Relaxed structures: Hf3Rh2In3

In Hf3Rh2In3, one In atom in 18 was replaced by Zn, Ga or Sn. All runs used one cell of 48 atoms, in which the atoms and the lattice relaxed.

Hf3Rh2In3 (P31m), relaxed in HSE06:
{"group": "P31m", "cell": {"a": 7.429, "c": 3.279}, "sites": [["Hf", "3c", 0, 0.5772, 0.0001], ["In", "3c", 0, 0.2325, 0.5001], ["Rh", "2b", "1/3", "2/3", 0.4996]]}

Hf3Rh2In3 (P31m), relaxed in HSEsol:
{"group": "P31m", "cell": {"a": 7.363, "c": 3.25}, "sites": [["Hf", "3c", 0, 0.4223, 0.9999], ["In", "3c", 0, 0.7676, 0.4998], ["Rh", "2b", "1/3", "2/3", 0.5004]]}

Zn substituting for In in Hf3Rh2In3 (P31m), 1 in 18, relaxed in r2SCAN:
48
Lattice="-7.4174 -0.0058 -6.5451 3.7137 6.4208 -6.5451 3.7041 -6.4157 -6.5455" pbc="T T T"
In -0.863 -1.418 -17.999
In 1.66 0.039 -17.999
Zn -0.893 1.547 -18.001
In -0.864 -1.5 -14.712
In 1.731 -0.002 -14.712
In -0.855 1.48 -14.742
Hf -2.189 -3.722 -13.078
Hf 1.567 -2.713 -13.085
Hf -3.127 -0.004 -13.091
Hf 4.318 0.035 -13.078
Hf 1.567 2.706 -13.091
Hf -2.146 3.716 -13.091
Rh -0.01 -4.281 -11.455
Rh -3.713 -2.166 -11.454
Rh 3.712 -2.132 -11.455
In -0.866 -1.5 -11.45
In 1.733 0 -11.45
In -0.86 1.489 -11.462
Rh -3.706 2.149 -11.455
Rh 3.732 2.133 -11.454
Rh -0.008 4.284 -11.455
Hf -2.185 -3.723 -9.83
Hf 1.566 -2.712 -9.817
Hf -3.126 0.003 -9.818
Hf 4.316 0.03 -9.83
Hf 1.56 2.709 -9.818
Hf -2.143 3.712 -9.817
In 2.851 -4.937 -8.168
Rh -0.004 -4.283 -8.193
Rh -3.712 -2.147 -8.181
Rh 3.711 -2.138 -8.193
In -0.861 -1.502 -8.183
In -5.692 -0.009 -8.195
In 1.732 -0.006 -8.183
In -0.858 1.486 -8.179
Rh -3.709 2.136 -8.172
Rh 3.715 2.141 -8.181
Rh 0.005 4.28 -8.172
In 2.854 4.925 -8.195
Hf 1.595 -2.762 -6.528
Hf -3.146 -0.007 -6.539
Hf 1.579 2.721 -6.539
In -0.858 -1.502 -4.912
In 1.73 -0.008 -4.912
In -0.857 1.484 -4.9
Hf 1.593 -2.76 -3.295
Hf -3.146 -0.009 -3.277
Hf 1.58 2.72 -3.277

Zn substituting for In in Hf3Rh2In3 (P31m), 1 in 18, relaxed in PBEsol:
48
Lattice="-7.3702 -0.0052 -6.4969 3.6895 6.3802 -6.4969 3.681 -6.3757 -6.4973" pbc="T T T"
In -0.859 -1.412 -17.867
In 1.652 0.038 -17.867
Zn -0.89 1.542 -17.868
In -0.859 -1.493 -14.603
In 1.722 -0.002 -14.603
In -0.851 1.473 -14.635
Hf -2.178 -3.706 -12.982
Hf 1.553 -2.689 -12.988
Hf -3.098 -0.005 -12.994
Hf 4.299 0.034 -12.982
Hf 1.554 2.68 -12.994
Hf -2.137 3.701 -12.995
Rh -0.009 -4.255 -11.37
Rh -3.689 -2.151 -11.37
Rh 3.689 -2.119 -11.37
In -0.861 -1.494 -11.366
In 1.724 -0.001 -11.366
In -0.856 1.482 -11.378
Rh -3.682 2.136 -11.371
Rh 3.707 2.119 -11.37
Rh -0.009 4.257 -11.371
Hf -2.174 -3.707 -9.757
Hf 4.297 0.03 -9.757
Hf 1.551 -2.687 -9.744
Hf -3.098 0.003 -9.746
Hf 1.546 2.684 -9.746
Hf -2.134 3.697 -9.745
In 2.831 -4.904 -8.106
Rh -0.004 -4.256 -8.133
Rh -3.688 -2.133 -8.12
Rh 3.688 -2.125 -8.133
In -0.857 -1.495 -8.122
In -5.653 -0.009 -8.135
In 1.723 -0.005 -8.122
In -0.854 1.48 -8.119
Rh -3.686 2.122 -8.112
Rh 3.691 2.127 -8.12
Rh 0.005 4.253 -8.112
In 2.834 4.891 -8.135
Hf 1.579 -2.735 -6.481
Hf -3.117 -0.007 -6.491
Hf 1.564 2.696 -6.491
In -0.854 -1.494 -4.876
In 1.721 -0.008 -4.876
In -0.853 1.477 -4.864
Hf 1.578 -2.733 -3.27
Hf -3.116 -0.009 -3.253
Hf 1.566 2.694 -3.253

Zn substituting for In in Hf3Rh2In3 (P31m), 1 in 18, relaxed in HSE06:
48
Lattice="-7.4224 -0.0062 -6.5446 3.7165 6.4249 -6.5446 3.7064 -6.4196 -6.5451" pbc="T T T"
In -0.864 -1.426 -17.998
In 1.667 0.035 -17.998
Zn -0.889 1.539 -18
In -0.864 -1.499 -14.712
In 1.73 -0.001 -14.712
In -0.855 1.482 -14.741
Hf -2.184 -3.717 -13.077
Hf 1.57 -2.72 -13.084
Hf -3.134 -0.003 -13.089
Hf 4.311 0.033 -13.077
Hf 1.569 2.713 -13.089
Hf -2.144 3.713 -13.092
Rh -0.008 -4.283 -11.453
Rh -3.713 -2.163 -11.453
Rh 3.713 -2.135 -11.453
In -0.86 1.489 -11.462
Rh 3.73 2.135 -11.453
Rh -3.708 2.151 -11.454
Rh -0.009 4.287 -11.454
In -0.866 -1.5 -11.45
In 1.732 0 -11.45
Hf -2.179 -3.718 -9.828
Hf 1.569 -2.717 -9.815
Hf -3.133 0.005 -9.818
Hf 4.309 0.028 -9.828
Hf 1.562 2.715 -9.818
Hf -2.141 3.708 -9.816
In 2.852 -4.94 -8.167
Rh -0.004 -4.286 -8.19
Rh -3.714 -2.148 -8.182
Rh 3.714 -2.139 -8.19
In -0.861 -1.502 -8.181
In -5.696 -0.009 -8.195
In 1.731 -0.006 -8.181
In -0.858 1.487 -8.179
Rh -3.711 2.137 -8.171
Rh 3.717 2.143 -8.182
Rh 0.005 4.282 -8.171
In 2.856 4.928 -8.195
Hf 1.597 -2.766 -6.528
Hf -3.152 -0.008 -6.54
Hf 1.583 2.726 -6.54
In -0.859 -1.502 -4.911
In 1.731 -0.007 -4.911
In -0.857 1.484 -4.899
Hf 1.595 -2.763 -3.295
Hf -3.152 -0.008 -3.276
Hf 1.583 2.726 -3.276

Zn substituting for In in Hf3Rh2In3 (P31m), 1 in 18, relaxed in HSEsol:
48
Lattice="-7.3555 -0.0058 -6.4858 3.6828 6.3672 -6.4858 3.6732 -6.3622 -6.4863" pbc="T T T"
In -0.855 -1.413 -17.836
In 1.651 0.035 -17.836
Zn -0.881 1.527 -17.839
In -0.856 -1.486 -14.58
In 1.714 -0.002 -14.58
In -0.848 1.468 -14.608
Hf -2.166 -3.688 -12.96
Hf 1.554 -2.692 -12.966
Hf -3.102 -0.003 -12.972
Hf 4.277 0.032 -12.96
Hf 1.554 2.685 -12.972
Hf -2.127 3.683 -12.974
Rh -0.008 -4.245 -11.35
Rh -3.68 -2.143 -11.351
Rh 3.68 -2.116 -11.35
In -0.852 1.476 -11.358
Rh -3.675 2.131 -11.352
Rh 3.696 2.115 -11.351
Rh -0.008 4.248 -11.352
In -0.858 -1.486 -11.347
In 1.716 0 -11.347
Hf -2.161 -3.688 -9.74
Hf 1.553 -2.689 -9.727
Hf -3.101 0.004 -9.729
Hf 4.275 0.028 -9.74
Hf 1.547 2.687 -9.729
Hf -2.124 3.679 -9.728
In 2.827 -4.896 -8.094
Rh -0.004 -4.247 -8.117
Rh -3.681 -2.129 -8.109
Rh 3.68 -2.12 -8.117
In -0.853 -1.488 -8.108
In -5.645 -0.009 -8.121
In 1.716 -0.005 -8.108
In -0.851 1.474 -8.106
Rh -3.678 2.118 -8.098
Rh 3.684 2.123 -8.109
Rh 0.005 4.244 -8.098
In 2.83 4.884 -8.121
Hf 1.58 -2.737 -6.47
Hf -3.12 -0.007 -6.481
Hf 1.566 2.698 -6.481
In -0.851 -1.489 -4.867
In 1.715 -0.007 -4.867
In -0.849 1.471 -4.856
Hf 1.579 -2.734 -3.265
Hf -3.12 -0.009 -3.247
Hf 1.567 2.698 -3.247

Ga substituting for In in Hf3Rh2In3 (P31m), 1 in 18, relaxed in r2SCAN:
48
Lattice="-7.4083 0.0001 -6.557 3.7041 6.4158 -6.557 3.7041 -6.4157 -6.5569" pbc="T T T"
In -0.858 -1.438 -18.03
In 1.674 0.024 -18.03
Ga -0.9 1.559 -18.034
In -0.863 -1.499 -14.737
In 1.73 -0.002 -14.737
In -0.856 1.482 -14.743
Hf -2.192 -3.725 -13.105
Hf 1.566 -2.712 -13.11
Hf -3.126 -0.006 -13.115
Hf 4.322 0.036 -13.105
Hf 1.568 2.704 -13.115
Hf -2.147 3.718 -13.107
Rh -0.014 -4.281 -11.477
Rh -3.712 -2.161 -11.476
Rh 3.714 -2.128 -11.477
In -0.868 -1.502 -11.472
In 1.735 0.001 -11.472
In -0.86 1.489 -11.472
Rh -3.704 2.143 -11.475
Rh 3.727 2.134 -11.476
Rh -0.004 4.279 -11.475
Hf -2.193 -3.727 -9.847
Hf 1.565 -2.711 -9.84
Hf -3.127 0.001 -9.833
Hf 4.324 0.035 -9.847
Hf 1.563 2.709 -9.833
Hf -2.146 3.717 -9.834
In 2.849 -4.934 -8.205
Rh -0.003 -4.277 -8.219
Rh -3.706 -2.142 -8.188
Rh 3.706 -2.136 -8.219
In -0.862 -1.502 -8.205
In -5.685 -0.005 -8.203
In 1.732 -0.005 -8.205
In -0.859 1.488 -8.197
Rh -3.709 2.138 -8.185
Rh 3.708 2.139 -8.188
Rh 0.002 4.281 -8.185
In 2.847 4.921 -8.203
Hf 1.589 -2.753 -6.552
Hf -3.136 -0.001 -6.551
Hf 1.569 2.715 -6.551
In -0.854 -1.497 -4.92
In 1.724 -0.009 -4.92
In -0.859 1.489 -4.917
Hf 1.589 -2.753 -3.288
Hf -3.137 -0.007 -3.281
Hf 1.575 2.714 -3.281

Ga substituting for In in Hf3Rh2In3 (P31m), 1 in 18, relaxed in PBEsol:
48
Lattice="-7.362 0.0002 -6.5093 3.6808 6.3758 -6.5093 3.681 -6.3757 -6.5092" pbc="T T T"
In -0.854 -1.432 -17.899
In 1.668 0.023 -17.899
Ga -0.896 1.552 -17.904
In -0.859 -1.493 -14.63
In 1.722 -0.002 -14.63
In -0.852 1.475 -14.64
Hf -2.181 -3.709 -13.01
Hf 1.551 -2.687 -13.014
Hf -3.098 -0.006 -13.02
Hf 4.303 0.035 -13.01
Hf 1.554 2.68 -13.02
Hf -2.138 3.702 -13.012
Rh -0.013 -4.254 -11.393
Rh -3.689 -2.147 -11.392
Rh 3.69 -2.115 -11.393
In -0.865 -1.495 -11.388
In 1.727 0.001 -11.388
In -0.856 1.482 -11.39
Rh -3.68 2.129 -11.392
Rh 3.704 2.121 -11.392
Rh -0.004 4.252 -11.392
Hf -2.181 -3.712 -9.775
Hf 1.551 -2.686 -9.768
Hf -3.099 0.002 -9.762
Hf 4.306 0.033 -9.775
Hf 1.548 2.685 -9.762
Hf -2.137 3.701 -9.762
Rh -0.004 -4.251 -8.159
Rh 3.683 -2.122 -8.159
In 2.829 -4.9 -8.142
Rh -3.682 -2.128 -8.129
In -0.858 -1.495 -8.145
In -5.647 -0.005 -8.143
In 1.724 -0.005 -8.145
In -0.855 1.482 -8.137
Rh -3.686 2.125 -8.125
Rh 3.684 2.125 -8.129
Rh 0.002 4.254 -8.125
In 2.828 4.888 -8.143
Hf 1.573 -2.725 -6.506
Hf -3.107 -0.002 -6.503
Hf 1.555 2.69 -6.503
In -0.85 -1.49 -4.884
In 1.716 -0.009 -4.884
In -0.856 1.482 -4.881
Hf 1.573 -2.725 -3.263
Hf -3.108 -0.008 -3.257
Hf 1.561 2.688 -3.257

Ga substituting for In in Hf3Rh2In3 (P31m), 1 in 18, relaxed in HSE06:
48
Lattice="-7.4119 -0.0005 -6.5568 3.7064 6.4186 -6.5568 3.7054 -6.418 -6.5567" pbc="T T T"
In -0.859 -1.44 -18.03
In 1.677 0.024 -18.03
Ga -0.899 1.557 -18.034
In -0.864 -1.499 -14.738
In 1.73 -0.002 -14.738
In -0.856 1.483 -14.746
Hf -2.189 -3.719 -13.105
Hf 1.569 -2.718 -13.11
Hf -3.133 -0.005 -13.115
Hf 4.316 0.036 -13.105
Hf 1.571 2.711 -13.115
Hf -2.144 3.714 -13.106
Rh -0.014 -4.282 -11.477
Rh -3.714 -2.162 -11.477
Rh 3.715 -2.129 -11.477
In -0.869 -1.502 -11.472
In 1.735 0.001 -11.472
In -0.859 1.488 -11.472
Rh -3.706 2.142 -11.473
Rh 3.73 2.136 -11.477
Rh -0.002 4.28 -11.473
Hf -2.19 -3.722 -9.846
Hf 1.568 -2.717 -9.839
Hf -3.134 0 -9.832
Hf 4.318 0.035 -9.846
Hf 1.567 2.714 -9.832
Hf -2.144 3.713 -9.834
In 2.85 -4.936 -8.202
Rh -0.004 -4.279 -8.22
Rh -3.708 -2.143 -8.187
Rh 3.708 -2.136 -8.22
In -0.862 -1.503 -8.204
In -5.688 -0.005 -8.202
In 1.732 -0.005 -8.204
In -0.859 1.488 -8.196
Rh -3.71 2.139 -8.184
Rh 3.71 2.14 -8.187
Rh 0.003 4.283 -8.184
In 2.849 4.923 -8.202
Hf 1.591 -2.756 -6.553
Hf -3.142 -0.003 -6.551
Hf 1.573 2.719 -6.551
In -0.855 -1.498 -4.919
In 1.724 -0.009 -4.919
In -0.86 1.489 -4.917
Hf 1.591 -2.756 -3.287
Hf -3.143 -0.007 -3.281
Hf 1.578 2.719 -3.281

Ga substituting for In in Hf3Rh2In3 (P31m), 1 in 18, relaxed in HSEsol:
48
Lattice="-7.3456 0 -6.4972 3.6728 6.3614 -6.4972 3.6727 -6.3613 -6.4972" pbc="T T T"
In -0.851 -1.428 -17.866
In 1.662 0.023 -17.866
Ga -0.89 1.542 -17.871
In -0.856 -1.486 -14.605
In 1.715 -0.002 -14.605
In -0.849 1.47 -14.611
Hf -2.17 -3.69 -12.986
Hf 1.553 -2.689 -12.991
Hf -3.101 -0.005 -12.995
Hf 4.281 0.034 -12.986
Hf 1.555 2.683 -12.995
Hf -2.127 3.685 -12.987
Rh -0.013 -4.244 -11.373
Rh -3.681 -2.142 -11.372
Rh 3.682 -2.111 -11.373
In -0.861 -1.488 -11.368
In 1.719 0.001 -11.368
In -0.852 1.476 -11.367
Rh -3.673 2.123 -11.369
Rh 3.696 2.116 -11.372
Rh -0.002 4.242 -11.369
Hf -2.171 -3.692 -9.757
Hf 1.552 -2.689 -9.75
Hf 4.283 0.034 -9.757
Hf -3.102 0 -9.743
Hf 1.551 2.686 -9.743
Hf -2.127 3.685 -9.744
In 2.824 -4.892 -8.127
Rh -0.004 -4.241 -8.145
Rh -3.674 -2.124 -8.113
Rh 3.675 -2.117 -8.145
In -0.854 -1.489 -8.129
In -5.638 -0.005 -8.127
In 1.716 -0.005 -8.129
In -0.852 1.476 -8.123
Rh -3.678 2.12 -8.11
Rh 3.676 2.12 -8.113
Rh 0.003 4.245 -8.11
In 2.823 4.88 -8.127
Hf 1.574 -2.726 -6.493
Hf -3.109 -0.003 -6.491
Hf 1.557 2.691 -6.491
In -0.847 -1.485 -4.874
In 1.709 -0.009 -4.874
In -0.852 1.476 -4.873
Hf 1.574 -2.727 -3.257
Hf -3.11 -0.007 -3.251
Hf 1.561 2.69 -3.251

Sn substituting for In in Hf3Rh2In3 (P31m), 1 in 18, relaxed in r2SCAN:
48
Lattice="-7.413 0.006 -6.5793 3.7013 6.4229 -6.5793 3.7115 -6.4285 -6.579" pbc="T T T"
In -0.855 -1.515 -18.091
In 1.739 -0.017 -18.091
Sn -0.876 1.517 -18.093
In -0.862 -1.494 -14.802
In 1.725 0 -14.802
In -0.864 1.497 -14.764
Hf -2.143 -3.717 -13.163
Hf 1.566 -2.712 -13.159
Hf -3.134 -0.002 -13.159
Hf 4.291 -0.002 -13.163
Hf 1.569 2.713 -13.159
Hf -2.147 3.72 -13.15
Rh -0.005 -4.286 -11.516
Rh -3.709 -2.137 -11.515
Rh 3.714 -2.139 -11.516
In -0.865 -1.497 -11.513
In 1.729 0.001 -11.513
In -0.863 1.494 -11.507
Rh -3.707 2.136 -11.513
Rh 3.706 2.144 -11.515
Rh 0.004 4.279 -11.513
Hf -2.147 -3.719 -9.866
Hf 1.566 -2.712 -9.875
Hf -3.136 -0.001 -9.866
Hf 4.294 0 -9.866
Hf 1.569 2.716 -9.866
Hf -2.147 3.719 -9.868
In 2.847 -4.931 -8.262
Rh 0.003 -4.281 -8.233
Rh -3.705 -2.141 -8.222
Rh 3.706 -2.143 -8.233
In -0.863 -1.494 -8.229
In -5.691 0.005 -8.217
In 1.725 0.001 -8.229
In -0.865 1.498 -8.224
Rh -3.711 2.145 -8.222
Rh 3.706 2.138 -8.222
Rh -0.002 4.286 -8.222
In 2.841 4.931 -8.217
Hf 1.562 -2.706 -6.591
Hf -3.125 0.003 -6.579
Hf 1.56 2.708 -6.579
In -0.858 -1.491 -4.934
In 1.72 -0.003 -4.934
In -0.866 1.499 -4.941
Hf 1.563 -2.707 -3.278
Hf -3.126 0 -3.288
Hf 1.563 2.707 -3.288

Sn substituting for In in Hf3Rh2In3 (P31m), 1 in 18, relaxed in PBEsol:
48
Lattice="-7.3663 0.0064 -6.5296 3.6776 6.3826 -6.5296 3.6885 -6.3887 -6.5294" pbc="T T T"
In -0.851 -1.508 -17.954
In 1.732 -0.017 -17.954
Sn -0.871 1.508 -17.957
In -0.858 -1.488 -14.69
In 1.718 0 -14.69
In -0.86 1.489 -14.655
Hf -2.136 -3.703 -13.063
Hf 1.552 -2.688 -13.059
Hf -3.104 -0.001 -13.06
Hf 4.275 -0.002 -13.063
Hf 1.553 2.688 -13.06
Hf -2.138 3.703 -13.051
Rh -0.004 -4.259 -11.429
Rh -3.686 -2.122 -11.429
Rh 3.69 -2.126 -11.429
In -0.861 -1.491 -11.426
In 1.721 0.001 -11.426
In -0.859 1.487 -11.42
Rh -3.684 2.123 -11.426
Rh 3.681 2.131 -11.429
Rh 0.003 4.252 -11.426
Hf -2.139 -3.705 -9.792
Hf 1.552 -2.687 -9.8
Hf -3.107 0 -9.792
Hf 4.278 0 -9.792
Hf 1.553 2.691 -9.792
Hf -2.138 3.703 -9.793
In 2.828 -4.898 -8.196
Rh 0.002 -4.254 -8.171
Rh -3.681 -2.126 -8.16
Rh 3.683 -2.129 -8.171
In -0.859 -1.487 -8.168
In -5.651 0.005 -8.155
In 1.718 0.001 -8.168
In -0.861 1.491 -8.162
Rh -3.688 2.132 -8.159
Rh 3.682 2.125 -8.16
Rh -0.003 4.26 -8.159
In 2.821 4.897 -8.155
Hf 1.548 -2.681 -6.541
Hf -3.095 0.004 -6.529
Hf 1.545 2.683 -6.529
In -0.854 -1.484 -4.897
In 1.712 -0.003 -4.897
In -0.861 1.492 -4.903
Hf 1.549 -2.683 -3.253
Hf -3.097 0 -3.263
Hf 1.548 2.682 -3.263

Sn substituting for In in Hf3Rh2In3 (P31m), 1 in 18, relaxed in HSE06:
48
Lattice="-7.4127 0.0062 -6.5835 3.7009 6.4227 -6.5835 3.7116 -6.4287 -6.5833" pbc="T T T"
In -0.855 -1.512 -18.102
In 1.737 -0.016 -18.102
Sn -0.876 1.517 -18.106
In -0.863 -1.493 -14.812
In 1.725 0 -14.812
In -0.864 1.496 -14.775
Hf -2.141 -3.712 -13.172
Hf 1.569 -2.718 -13.168
Hf -3.14 -0.002 -13.167
Hf 4.286 -0.002 -13.172
Hf 1.572 2.718 -13.167
Hf -2.144 3.714 -13.157
Rh -0.006 -4.286 -11.525
Rh -3.711 -2.139 -11.524
Rh 3.715 -2.138 -11.525
In -0.865 -1.497 -11.52
In 1.729 0 -11.52
In -0.862 1.493 -11.515
Rh -3.707 2.136 -11.519
Rh 3.708 2.144 -11.524
Rh 0.004 4.279 -11.519
Hf -2.146 -3.714 -9.872
Hf 1.57 -2.719 -9.881
Hf -3.143 -0.002 -9.872
Hf 4.289 0.001 -9.872
Hf 1.573 2.72 -9.872
Hf -2.144 3.714 -9.875
In 2.848 -4.932 -8.265
Rh 0.003 -4.28 -8.24
Rh -3.705 -2.14 -8.225
Rh 3.706 -2.143 -8.24
In -0.863 -1.494 -8.235
In -5.69 0.005 -8.222
In 1.725 0.001 -8.235
In -0.864 1.497 -8.229
Rh -3.712 2.146 -8.227
Rh 3.706 2.139 -8.225
Rh -0.003 4.287 -8.227
In 2.841 4.931 -8.222
Hf 1.565 -2.711 -6.596
Hf -3.13 0.003 -6.582
Hf 1.562 2.713 -6.582
In -0.857 -1.491 -4.938
In 1.72 -0.003 -4.938
In -0.865 1.498 -4.944
Hf 1.566 -2.713 -3.279
Hf -3.131 0 -3.291
Hf 1.566 2.712 -3.291

Sn substituting for In in Hf3Rh2In3 (P31m), 1 in 18, relaxed in HSEsol:
48
Lattice="-7.3468 0.006 -6.5242 3.6682 6.3656 -6.5242 3.6783 -6.3711 -6.5239" pbc="T T T"
In -0.848 -1.499 -17.939
In 1.722 -0.015 -17.939
Sn -0.868 1.503 -17.942
In -0.855 -1.48 -14.679
In 1.709 0 -14.679
In -0.857 1.484 -14.643
Hf -2.124 -3.683 -13.053
Hf 4.251 -0.002 -13.053
Hf 1.553 -2.689 -13.049
Hf -3.107 -0.002 -13.049
Hf 1.555 2.69 -13.049
Hf -2.127 3.684 -13.039
Rh -0.005 -4.248 -11.421
Rh -3.677 -2.12 -11.421
Rh 3.681 -2.119 -11.421
In -0.857 -1.484 -11.416
In 1.713 0.001 -11.416
In -0.855 1.48 -11.411
Rh -3.674 2.117 -11.416
Rh 3.675 2.125 -11.421
Rh 0.004 4.24 -11.416
Hf -2.128 -3.684 -9.783
Hf 1.553 -2.69 -9.792
Hf -3.11 -0.002 -9.784
Hf 4.255 0.001 -9.783
Hf 1.557 2.693 -9.784
Hf -2.127 3.685 -9.786
In 2.821 -4.887 -8.19
Rh 0.002 -4.243 -8.166
Rh -3.672 -2.121 -8.152
Rh 3.673 -2.123 -8.166
In -0.856 -1.48 -8.16
In 1.71 0.001 -8.16
In -0.857 1.484 -8.155
Rh -3.678 2.126 -8.153
Rh 3.673 2.12 -8.152
Rh -0.002 4.249 -8.153
In -5.64 0.005 -8.147
In 2.816 4.887 -8.147
Hf 1.549 -2.682 -6.536
Hf -3.098 0.003 -6.523
Hf 1.547 2.684 -6.523
In -0.85 -1.477 -4.893
In 1.704 -0.003 -4.893
In -0.857 1.485 -4.899
Hf 1.549 -2.684 -3.25
Hf -3.099 0 -3.261
Hf 1.55 2.684 -3.261
